Relaxed surfaces of Ta5Te2Tl2 (I4/mmm)

Miller indices refer to the conventional cell with roughly a = 3.4 Å, c = 34.5 Å. A slab's termination, or an adsorbate's site, needn't be the most stable one. Unless it was free, the lattice is the bulk crystal's, which may come from another functional.

A (001) slab (5 Ta, 2 Te and 2 Tl atoms), relaxed in PBEsol with the first 4 atoms held:
9
Lattice="3.4027 0 0 0 3.4027 0 0 0 29.382" pbc="T T F"
Ta 1.701 1.701 12.111
Ta 0 0 13.682
Ta 1.701 1.701 15.228
Te 0 0 16.771
Te 0 0 7.473
Ta 1.701 1.701 9.022
Ta 0 0 10.541
Tl 1.701 1.701 19.574
Tl 0 0 21.998

A (110) slab (25 Ta, 10 Te and 10 Tl atoms), relaxed in PBEsol:
45
Lattice="4.8121 0 0 -2.4061 17.2603 0 0 0 24.5242" pbc="T T F"
Te 2.406 4.151 6.83
Te 0 13.109 6.83
Tl 0 7.173 7.487
Tl 2.406 10.087 7.487
Ta 2.406 1.467 7.729
Ta 0 2.955 7.679
Ta 2.406 14.305 7.679
Ta 0 15.794 7.729
Ta 0 0 7.835
Ta 2.406 3.276 9.797
Te 0 4.829 9.766
Te 2.406 12.432 9.766
Ta 0 13.984 9.797
Tl 2.406 7.489 9.857
Tl 0 9.771 9.857
Ta 0 1.64 10.02
Ta 2.406 15.62 10.02
Ta 2.406 0 10.055
Ta 0 0 12.262
Ta 2.406 1.709 12.262
Ta 0 3.346 12.262
Te 2.406 4.799 12.262
Tl 0 7.449 12.262
Tl 2.406 9.811 12.262
Te 0 12.462 12.262
Ta 2.406 13.914 12.262
Ta 0 15.551 12.262
Ta 2.406 0 14.469
Ta 0 1.64 14.504
Ta 2.406 15.62 14.504
Ta 2.406 3.276 14.727
Tl 2.406 7.489 14.667
Tl 0 9.771 14.667
Ta 0 13.984 14.727
Te 0 4.829 14.758
Te 2.406 12.432 14.758
Ta 0 0 16.689
Ta 2.406 1.467 16.795
Ta 0 2.955 16.846
Ta 2.406 14.305 16.846
Ta 0 15.794 16.795
Tl 0 7.173 17.037
Tl 2.406 10.087 17.037
Te 2.406 4.151 17.694
Te 0 13.109 17.694

A (114) slab (25 Ta, 10 Te and 10 Tl atoms), relaxed in PBEsol with the first 17 atoms held:
45
Lattice="4.8121 0 0 2.4061 17.9185 0 0 0 26.674" pbc="T T F"
Tl 2.406 8.168 11.339
Ta 2.406 17.494 11.441
Ta 2.406 1.065 11.857
Te 4.812 10.844 12.085
Te 4.812 2.551 12.271
Ta 2.406 12.331 12.5
Ta 4.812 13.82 12.915
Tl 2.406 5.227 13.017
Ta 2.406 15.334 13.337
Tl 4.812 7.522 13.657
Ta 4.812 16.848 13.759
Ta 4.812 0.418 14.174
Te 2.406 10.198 14.403
Te 2.406 1.905 14.589
Ta 4.812 11.685 14.817
Ta 2.406 13.174 15.233
Tl 4.812 4.581 15.335
Te 4.812 12.774 6.953
Ta 2.406 13.721 8.048
Ta 4.812 15.152 8.463
Tl 2.406 6.105 8.731
Ta 2.406 16.544 8.908
Tl 4.812 8.97 9.136
Ta 2.406 0.063 9.232
Te 2.406 2.894 9.182
Ta 4.812 1.506 9.634
Te 2.406 11.441 9.685
Ta 4.812 12.929 10.074
Ta 2.406 14.417 10.652
Tl 4.812 5.729 10.875
Ta 4.812 15.938 11.105
Ta 4.812 14.729 15.57
Tl 2.406 7.02 15.799
Ta 2.406 16.251 16.022
Ta 4.812 17.739 16.6
Te 4.812 1.308 16.989
Ta 2.406 11.243 17.04
Ta 4.812 12.686 17.442
Tl 2.406 3.779 17.538
Te 4.812 9.856 17.492
Ta 2.406 14.124 17.766
Tl 4.812 6.644 17.943
Ta 4.812 15.516 18.211
Ta 2.406 16.947 18.626
Te 4.812 17.894 19.721

A (116) slab (25 Ta, 10 Te and 10 Tl atoms), relaxed in PBEsol with the first 19 atoms held:
45
Lattice="4.8121 0 0 0 18.7088 0 0 0 27.3755" pbc="T T F"
Ta 0 14.996 11.468
Te 0 9.767 11.89
Tl 2.406 4.078 12.118
Ta 2.406 16.445 12.074
Ta 2.406 11.191 12.485
Ta 0 17.872 12.671
Tl 0 6.276 13.037
Ta 0 12.618 13.081
Te 2.406 0.587 13.266
Ta 2.406 14.067 13.688
Te 2.406 8.839 14.109
Tl 0 3.15 14.338
Ta 0 15.517 14.294
Ta 0 10.263 14.705
Ta 2.406 16.944 14.891
Tl 2.406 5.348 15.257
Ta 2.406 11.689 15.301
Te 0 18.367 15.486
Ta 0 13.139 15.908
Te 0 12.347 7.013
Ta 2.406 13.145 8.224
Ta 0 14.524 8.787
Tl 0 8.28 8.995
Ta 2.406 15.853 9.425
Te 2.406 10.688 9.579
Tl 0 4.768 9.921
Ta 0 17.26 9.917
Ta 0 12.116 10.15
Te 0 1.359 10.275
Ta 2.406 18.622 10.532
Tl 2.406 7.027 10.868
Ta 2.406 13.514 10.895
Tl 2.406 2.399 16.507
Ta 2.406 14.62 16.48
Ta 2.406 9.512 16.843
Te 0 8.066 17.1
Ta 0 16.019 17.225
Tl 0 4.657 17.454
Ta 0 10.874 17.458
Te 2.406 17.447 17.797
Ta 2.406 12.282 17.95
Tl 0 1.146 18.38
Ta 0 13.611 18.588
Ta 2.406 14.989 19.151
Te 0 15.788 20.363

A (116) slab (40 Ta, 16 Te and 16 Tl atoms), relaxed in PBEsol with the first 18 atoms held:
72
Lattice="4.8121 0 0 0 18.7088 0 0 0 34.0348" pbc="T T F"
Ta 2.406 16.944 14.891
Tl 2.406 5.348 15.257
Ta 2.406 11.689 15.301
Te 0 18.367 15.486
Ta 0 13.139 15.908
Te 0 7.911 16.329
Ta 2.406 14.589 16.514
Tl 2.406 2.222 16.558
Ta 2.406 9.334 16.924
Ta 0 16.015 17.11
Tl 0 4.419 17.477
Ta 0 10.761 17.521
Te 2.406 17.439 17.706
Ta 2.406 12.211 18.127
Te 2.406 6.983 18.549
Ta 0 13.66 18.734
Tl 0 1.293 18.778
Ta 0 8.406 19.144
Te 0 12.327 7.028
Ta 2.406 13.084 8.263
Ta 0 14.435 8.887
Tl 0 7.85 9.22
Te 2.406 10.571 9.542
Ta 2.406 15.755 9.521
Ta 0 17.129 10.001
Tl 0 4.533 10.07
Ta 0 12.016 10.134
Te 0 1.243 10.235
Ta 2.406 18.502 10.544
Ta 2.406 13.431 10.949
Tl 2.406 6.889 11.078
Ta 0 14.893 11.606
Te 0 9.729 11.87
Tl 2.406 3.88 12.158
Ta 2.406 16.378 12.192
Ta 2.406 11.126 12.423
Ta 0 17.952 12.623
Tl 0 6.189 13.123
Ta 0 12.547 13.075
Te 2.406 0.673 13.202
Ta 2.406 14.024 13.722
Te 2.406 8.83 14.11
Tl 0 3.093 14.233
Ta 0 15.523 14.326
Ta 0 10.264 14.689
Ta 2.406 15.086 19.345
Ta 2.406 9.826 19.708
Tl 2.406 3.548 19.801
Te 0 16.519 19.925
Ta 0 11.326 20.313
Te 0 5.968 20.833
Tl 2.406 0.452 20.912
Ta 2.406 12.803 20.96
Ta 2.406 7.398 21.411
Ta 0 14.224 21.612
Ta 0 8.972 21.843
Tl 0 2.761 21.877
Te 2.406 15.62 22.164
Ta 2.406 10.457 22.429
Tl 0 18.461 22.957
Ta 0 11.919 23.086
Ta 0 6.848 23.49
Te 2.406 5.398 23.8
Ta 2.406 13.334 23.901
Tl 2.406 2.108 23.964
Ta 2.406 8.22 24.034
Ta 0 9.595 24.514
Te 0 14.779 24.492
Tl 2.406 17.5 24.814
Ta 2.406 10.914 25.147
Ta 0 12.266 25.772
Te 2.406 13.023 27.006

A (112) slab (25 Ta, 10 Te and 10 Tl atoms), relaxed in PBEsol with the first 16 atoms held:
45
Lattice="4.8121 0 0 0 17.4272 0 0 0 26.4315" pbc="T T F"
Ta 0 16.763 11.189
Ta 2.406 0.892 11.406
Ta 0 2.423 11.619
Te 2.406 3.952 11.832
Tl 0 6.703 12.216
Tl 2.406 9.063 12.545
Te 0 11.815 12.929
Ta 2.406 13.343 13.142
Ta 0 14.874 13.355
Ta 2.406 16.431 13.572
Ta 0 0.56 13.789
Ta 2.406 2.091 14.002
Te 0 3.62 14.215
Tl 2.406 6.371 14.599
Tl 0 8.731 14.928
Te 2.406 11.482 15.312
Te 0 13.034 7.549
Tl 0 7.045 7.865
Tl 2.406 10.085 8.017
Ta 2.406 14.125 8.53
Te 0 3.905 8.7
Ta 0 15.606 8.714
Ta 2.406 17.064 8.992
Ta 0 1.116 9.121
Ta 2.406 2.591 9.358
Tl 2.406 6.954 10.01
Tl 0 9.381 10.278
Te 2.406 12.113 10.487
Ta 0 13.654 10.652
Ta 2.406 15.186 11.006
Ta 0 12.952 15.602
Ta 2.406 14.546 15.653
Ta 0 16.115 15.841
Ta 2.406 0.268 16.089
Ta 0 1.832 16.482
Te 2.406 3.348 16.68
Tl 0 5.81 16.902
Tl 2.406 9.113 17.446
Ta 2.406 12.865 17.758
Ta 0 14.339 17.958
Ta 2.406 15.806 18.071
Ta 0 17.241 18.355
Te 0 11.555 18.454
Ta 2.406 1.29 18.581
Te 0 2.365 19.55

A (112) slab (25 Ta, 10 Te and 10 Tl atoms), relaxed in PBEsol with the first 15 atoms held:
45
Lattice="4.8121 0 0 0 17.4272 0 0 0 26.4862" pbc="T T F"
Ta 2.406 2.091 11.291
Te 0 3.62 11.504
Tl 2.406 6.371 11.887
Tl 0 8.731 12.216
Te 2.406 11.482 12.6
Ta 0 13.011 12.813
Ta 2.406 14.542 13.026
Ta 0 16.098 13.243
Ta 2.406 0.228 13.46
Ta 0 1.759 13.674
Te 2.406 3.287 13.887
Tl 0 6.039 14.27
Tl 2.406 8.398 14.599
Te 0 11.15 14.983
Ta 2.406 12.678 15.196
Te 2.406 12.712 7.177
Tl 0 10.037 7.577
Ta 0 13.749 8.221
Ta 2.406 15.233 8.445
Te 2.406 3.519 8.482
Ta 0 16.674 8.733
Ta 2.406 0.718 8.862
Ta 0 2.2 9.079
Tl 0 6.471 9.519
Tl 2.406 8.905 9.808
Te 0 11.725 10.189
Ta 2.406 13.265 10.317
Ta 0 14.806 10.712
Ta 2.406 16.372 10.961
Ta 0 0.525 11.159
Ta 0 14.245 15.327
Ta 2.406 15.825 15.525
Ta 0 17.39 15.774
Ta 2.406 1.505 16.169
Te 0 3.044 16.297
Tl 2.406 5.864 16.678
Tl 0 8.298 16.967
Ta 0 12.569 17.407
Ta 2.406 14.052 17.624
Ta 0 15.523 17.754
Te 2.406 11.251 18.004
Ta 2.406 16.964 18.042
Ta 0 1.021 18.265
Tl 0 4.732 18.909
Te 2.406 2.058 19.31

A (111) slab (45 Ta, 18 Te and 18 Tl atoms), relaxed in PBEsol with the first 29 atoms held:
81
Lattice="4.8121 0 0 -2.4061 34.6043 0 0 0 25.5079" pbc="T T F"
Te 2.406 21.701 10.857
Tl 0 24.472 11.05
Tl 2.406 26.849 11.216
Te 0 29.62 11.409
Ta 2.406 31.16 11.516
Ta 0 32.702 11.624
Ta 2.406 34.27 11.733
Ta 2.406 1.233 11.842
Ta 0 2.776 11.95
Te 2.406 4.315 12.057
Tl 0 7.086 12.25
Tl 2.406 9.463 12.416
Te 0 12.234 12.609
Ta 2.406 13.774 12.717
Ta 0 15.316 12.824
Ta 2.406 16.884 12.933
Ta 0 18.452 13.043
Ta 2.406 19.994 13.15
Te 0 21.533 13.257
Tl 2.406 24.305 13.451
Tl 0 26.681 13.616
Te 2.406 29.453 13.809
Ta 0 30.992 13.917
Ta 2.406 32.535 14.024
Ta 0 34.102 14.133
Ta 0 1.066 14.243
Ta 2.406 2.608 14.35
Te 0 4.148 14.458
Tl 2.406 6.919 14.651
Te 0 13.082 7.183
Tl 2.406 10.18 7.807
Te 0 21.409 7.77
Tl 0 7.13 7.908
Ta 2.406 14.219 8.1
Ta 0 15.714 8.214
Te 2.406 30.31 8.348
Ta 2.406 17.181 8.394
Ta 0 18.654 8.41
Ta 2.406 20.146 8.512
Tl 2.406 24.09 8.747
Te 0 4.059 8.984
Tl 0 27.536 8.985
Ta 0 31.435 9.251
Ta 2.406 32.942 9.347
Ta 0 1.289 9.539
Ta 0 34.418 9.508
Ta 2.406 2.79 9.686
Tl 2.406 7.186 10.033
Tl 0 9.625 10.126
Te 2.406 12.324 10.166
Ta 0 13.87 10.225
Ta 2.406 15.445 10.503
Ta 0 17.029 10.632
Ta 2.406 18.613 10.722
Ta 0 20.203 10.682
Tl 0 9.158 14.88
Te 2.406 11.968 15.032
Ta 2.406 15.112 15.136
Ta 0 13.519 15.21
Ta 0 16.699 15.223
Ta 2.406 18.297 15.362
Ta 0 19.875 15.635
Te 2.406 21.411 15.746
Tl 0 23.955 15.734
Tl 2.406 26.99 15.934
Ta 2.406 30.957 16.188
Ta 0 32.471 16.33
Ta 2.406 33.956 16.357
Ta 2.406 0.824 16.516
Ta 0 2.326 16.631
Te 0 29.708 16.885
Tl 0 5.988 17.013
Tl 2.406 9.886 17.385
Ta 2.406 13.571 17.356
Ta 0 15.055 17.441
Ta 2.406 16.529 17.46
Te 2.406 3.412 17.613
Ta 0 17.991 17.643
Ta 2.406 19.477 17.777
Te 0 12.333 18.192
Te 0 20.606 18.68

A (111) slab (45 Ta, 18 Te and 18 Tl atoms), relaxed in PBEsol with the first 29 atoms held:
81
Lattice="4.8121 0 0 -2.4061 34.6043 0 0 0 25.5354" pbc="T T F"
Tl 0 7.086 10.885
Tl 2.406 9.463 11.05
Te 0 12.234 11.244
Ta 2.406 13.774 11.351
Ta 0 15.316 11.458
Ta 2.406 16.884 11.568
Ta 0 18.452 11.677
Ta 2.406 19.994 11.784
Te 0 21.533 11.892
Tl 2.406 24.305 12.085
Tl 0 26.681 12.25
Te 2.406 29.453 12.444
Ta 0 30.992 12.551
Ta 2.406 32.535 12.658
Ta 0 34.102 12.768
Ta 0 1.066 12.877
Ta 2.406 2.608 12.984
Te 0 4.148 13.092
Tl 2.406 6.919 13.285
Tl 0 9.296 13.451
Te 2.406 12.067 13.644
Ta 0 13.607 13.751
Ta 2.406 15.149 13.859
Ta 0 16.717 13.968
Ta 2.406 18.284 14.077
Ta 0 19.827 14.185
Te 2.406 21.366 14.292
Tl 0 24.138 14.485
Tl 2.406 26.514 14.651
Te 2.406 30.327 6.961
Tl 0 27.682 7.529
Te 0 4.024 7.594
Ta 0 31.436 7.935
Ta 2.406 32.933 8.051
Te 2.406 12.935 8.16
Ta 0 34.397 8.236
Ta 0 1.272 8.254
Ta 2.406 2.77 8.349
Tl 2.406 6.747 8.542
Tl 0 10.219 8.789
Te 2.406 21.289 8.852
Ta 0 14.051 9.081
Ta 2.406 15.559 9.182
Ta 0 17.032 9.346
Ta 2.406 18.516 9.373
Ta 0 20.028 9.518
Tl 0 24.265 9.702
Tl 2.406 26.686 9.85
Te 0 29.537 10.023
Ta 2.406 31.091 10.046
Ta 0 32.661 10.341
Ta 0 2.836 10.495
Ta 2.406 34.25 10.469
Ta 2.406 1.237 10.561
Te 2.406 4.374 10.65
Te 0 29.226 14.886
Ta 2.406 30.764 15.041
Ta 0 32.363 14.975
Ta 2.406 33.955 15.067
Ta 2.406 0.94 15.194
Ta 0 2.51 15.49
Te 2.406 4.063 15.512
Tl 0 6.914 15.686
Tl 2.406 9.335 15.834
Ta 2.406 13.572 16.017
Ta 0 15.085 16.162
Ta 2.406 16.569 16.189
Ta 0 18.042 16.354
Ta 2.406 19.549 16.454
Te 0 12.312 16.684
Tl 2.406 23.382 16.747
Tl 0 26.854 16.993
Ta 0 30.831 17.187
Ta 2.406 32.328 17.281
Ta 0 33.808 17.299
Te 0 20.665 17.375
Ta 0 0.667 17.485
Ta 2.406 2.165 17.601
Te 2.406 29.577 17.942
Tl 2.406 5.919 18.006
Te 0 3.274 18.575

A (103) slab (20 Ta, 8 Te and 8 Tl atoms), relaxed in PBEsol with the first 13 atoms held:
36
Lattice="3.4027 0 0 -1.7013 17.9991 0 0 0 28.5262" pbc="T T F"
Te 0 9.188 11.907
Ta 1.701 17.129 12.481
Tl 1.701 6.041 12.751
Ta 0 12.15 12.783
Tl 0 3.274 13.707
Ta 0 15.164 13.674
Ta 1.701 10.185 13.976
Te 1.701 0.127 14.55
Ta 1.701 13.175 14.86
Te 0 8.223 15.17
Ta 1.701 16.164 15.744
Tl 1.701 5.076 16.014
Ta 0 11.185 16.046
Ta 1.701 12.56 7.629
Te 0 10.409 8.41
Ta 1.701 15.061 8.411
Ta 1.701 17.595 9.145
Tl 1.702 7.328 9.595
Ta 0 13.12 9.634
Tl 0.002 4.274 10.494
Ta 0 16.008 10.49
Ta 1.701 11.068 10.663
Te 1.701 0.972 10.972
Ta 1.701 14.08 11.711
Tl 0.004 2.329 16.876
Ta 0 14.267 16.924
Ta 1.701 9.105 17.301
Te 0 17.208 17.826
Ta 1.701 12.296 17.992
Te 0 7.554 18.94
Ta 0.001 10.396 18.984
Ta 1.702 15.32 19.119
Tl 1.71 4.139 19.158
Ta -0.004 13.337 19.873
Tl 0.001 0.902 20.187
Te 0 15.758 21.328

A (327) slab (60 Ta, 24 Te and 24 Tl atoms), relaxed in PBEsol with the first 43 atoms held:
108
Lattice="12.2685 0 0 4.2468 17.5735 0 0 0 27.0215" pbc="T T F"
Tl 6.606 5.71 11.288
Tl 8.965 8.138 11.272
Te 11.325 10.956 11.331
Ta 1.887 1.288 11.403
Ta 16.043 17.254 11.576
Ta 13.684 15.622 11.744
Ta 11.325 13.99 11.912
Ta 8.965 12.383 12.085
Te 11.797 2.715 12.156
Tl 1.887 5.533 12.215
Tl 4.247 7.961 12.199
Ta 9.437 1.111 12.33
Te 6.606 10.779 12.258
Ta 11.325 17.077 12.502
Ta 8.965 15.445 12.671
Ta 6.606 13.813 12.839
Ta 4.247 12.205 13.011
Te 7.078 2.538 13.083
Tl 9.437 5.355 13.142
Tl 11.797 7.784 13.126
Te 14.156 10.601 13.185
Ta 4.719 0.934 13.257
Ta 6.606 16.9 13.429
Ta 4.247 15.268 13.597
Ta 14.156 13.635 13.766
Ta 11.797 12.028 13.938
Te 2.359 2.36 14.01
Tl 4.719 5.178 14.069
Tl 7.078 7.606 14.053
Te 9.437 10.424 14.112
Ta 12.269 0.756 14.183
Ta 14.156 16.722 14.356
Ta 11.797 15.09 14.524
Ta 9.437 13.458 14.692
Te 9.909 2.183 14.937
Ta 7.078 11.851 14.865
Tl 12.269 5 14.996
Tl 2.359 7.429 14.98
Te 4.719 10.246 15.039
Ta 7.55 0.579 15.11
Ta 9.437 16.545 15.283
Ta 7.078 14.913 15.451
Ta 4.719 13.281 15.619
Te 5.64 12.176 7.189
Tl 2.791 9.434 7.847
Ta 8.105 13.567 7.765
Te 13.043 12.099 7.965
Tl 13.363 6.061 8.234
Ta 8.138 16.233 8.342
Ta 5.74 14.745 8.365
Ta 3.353 13.19 8.529
Te 1.431 2.84 8.745
Ta 3.912 1.355 8.792
Tl 8.568 5.901 8.798
Tl 11.131 8.776 8.838
Ta 1.509 0.037 8.909
Ta 15.64 16.093 9.138
Ta 13.244 14.61 9.233
Tl 6.15 8.772 9.417
Te 8.533 11.332 9.373
Ta 10.803 13.1 9.38
Tl 3.99 6.025 9.553
Ta 11.395 1.447 9.65
Te 8.86 2.737 9.699
Ta 13.246 17.482 9.775
Ta 10.844 15.978 9.922
Ta 6.12 12.624 10.128
Ta 8.464 14.33 10.215
Te 3.741 11.097 10.373
Ta 6.549 1.271 10.485
Tl 11.279 5.688 10.56
Tl 13.749 8.287 10.654
Ta 8.469 17.346 10.795
Ta 6.13 15.746 10.928
Ta 3.779 14.125 11.02
Te 4.245 2.893 11.089
Ta 13.663 12.583 11.076
Tl 7.419 4.796 15.837
Te 5.205 2.006 15.914
Tl 9.824 7.238 15.94
Ta 14.604 11.561 15.866
Ta 2.859 0.413 16.124
Ta 14.642 14.764 16.21
Ta 4.707 16.395 16.163
Te 12.181 10.261 16.297
Ta 12.315 13.186 16.524
Ta 9.839 11.702 16.62
Tl 2.887 4.453 16.729
Te 0.523 1.856 16.858
Ta 10.384 0.306 17.072
Ta 12.318 16.124 17.078
Ta 9.87 14.577 17.183
Tl 4.897 7.889 17.264
Ta 7.493 13.032 17.397
Tl 12.829 7.343 17.534
Ta 5.143 11.478 17.539
Te 7.649 10.212 17.564
Tl 10.134 3.864 17.701
Ta 9.831 17.457 17.741
Te 7.95 1.3 17.995
Ta 5.128 14.411 18.045
Ta 7.505 15.918 17.957
Ta 14.994 12.905 18.104
Te 2.843 10.15 18.469
Ta 5.178 17.301 18.639
Ta 14.984 15.785 18.658
Te 3.413 0.877 19.199
Te 10.966 0.605 20.005
